Relaxed structures: In0.75Ga0.25As0.8125Sb0.1875/AlAs0.125Sb0.875 on InAs(001)

Each layer is strained to the substrate's lattice, and an alloy is one quasirandom cell.

A superlattice of the two layers (Al24As24Ga6In18Sb24), relaxed in r2SCAN:
96
Lattice="8.6069 0 0 0 8.6069 0 0 0 36.4368" pbc="T T T"
Ga 4.385 4.18 0.613
In 4.319 0.103 0.691
In 8.514 4.265 0.689
In 8.59 0.04 0.787
As 2.175 0.022 2.231
As 6.337 4.169 2.199
Sb 2.257 4.276 2.18
As 6.427 0.112 2.277
Ga 6.423 2.127 3.709
In 6.406 6.45 3.66
In 2.183 6.541 3.804
In 2.156 2.064 3.853
As 4.439 2.09 5.217
As 8.451 2.101 5.184
As 8.552 6.506 5.22
As 4.347 6.512 5.294
In 8.517 4.295 6.644
In 4.383 4.282 6.671
In 4.374 0.017 6.882
In 8.521 0.008 6.863
As 2.153 0.004 8.332
Sb 2.14 4.295 8.274
Sb 6.458 4.31 8.507
As 6.439 8.605 8.536
In 2.172 2.087 9.941
Ga 6.44 2.059 9.934
In 2.172 6.515 9.95
Ga 6.44 6.551 9.949
As 8.493 2.099 11.309
As 8.483 6.507 11.34
As 4.427 2.196 11.394
As 4.44 6.409 11.422
Ga 4.475 4.286 12.789
In 8.443 4.286 12.777
In 4.366 0.014 12.922
In 8.541 0.019 12.917
Sb 2.242 4.314 14.195
As 2.146 8.603 14.344
As 6.367 4.21 14.429
As 6.455 0.09 14.523
In 2.162 2.108 15.882
Ga 6.429 2.142 15.907
In 2.151 6.505 15.908
In 6.443 6.451 15.924
As 8.523 2.148 17.331
As 4.377 2.132 17.361
As 0.009 6.469 17.47
As 4.284 6.485 17.457
Al 4.307 4.289 18.649
Al 4.239 0.024 18.746
Al 8.598 4.264 18.678
Al 0.065 0.049 18.751
Sb 6.444 0.029 20.234
As 2.166 0.053 20.167
Sb 2.167 4.264 20.197
Sb 6.435 4.277 20.222
Al 2.159 6.572 21.575
Al 2.247 2.051 21.708
Al 6.453 6.456 21.719
Al 6.343 2.151 21.818
Sb 0.018 2.138 23.213
As 4.271 2.133 23.218
Sb 0.038 6.472 23.201
Sb 4.268 6.469 23.207
Al 4.298 0.101 24.68
Al 4.282 4.198 24.662
Al 0.021 4.303 24.749
Al 0.004 0.002 24.77
Sb 2.174 0.016 26.281
Sb 6.434 0.015 26.276
Sb 2.172 4.287 26.285
Sb 6.437 4.289 26.28
Al 2.153 2.15 27.848
Al 2.167 6.457 27.822
Al 6.446 6.475 27.846
Al 6.463 2.133 27.872
Sb 0.026 2.122 29.426
Sb 4.288 2.131 29.408
Sb 0.024 6.485 29.418
Sb 4.289 6.48 29.4
Al 0.015 4.294 30.941
Al 4.304 4.31 30.91
Al 4.195 8.605 31.002
Al 0.127 0.013 31.062
As 2.203 0.016 32.52
Sb 6.426 0.02 32.46
Sb 2.179 4.302 32.485
Sb 6.444 4.284 32.467
Al 2.189 6.547 33.948
Al 2.287 2.078 33.991
Al 6.447 6.463 33.974
Al 6.33 2.143 34.052
Sb 0.014 2.114 35.392
As 4.303 2.205 35.493
Sb 4.328 6.386 35.547
Sb 0.005 6.493 35.465
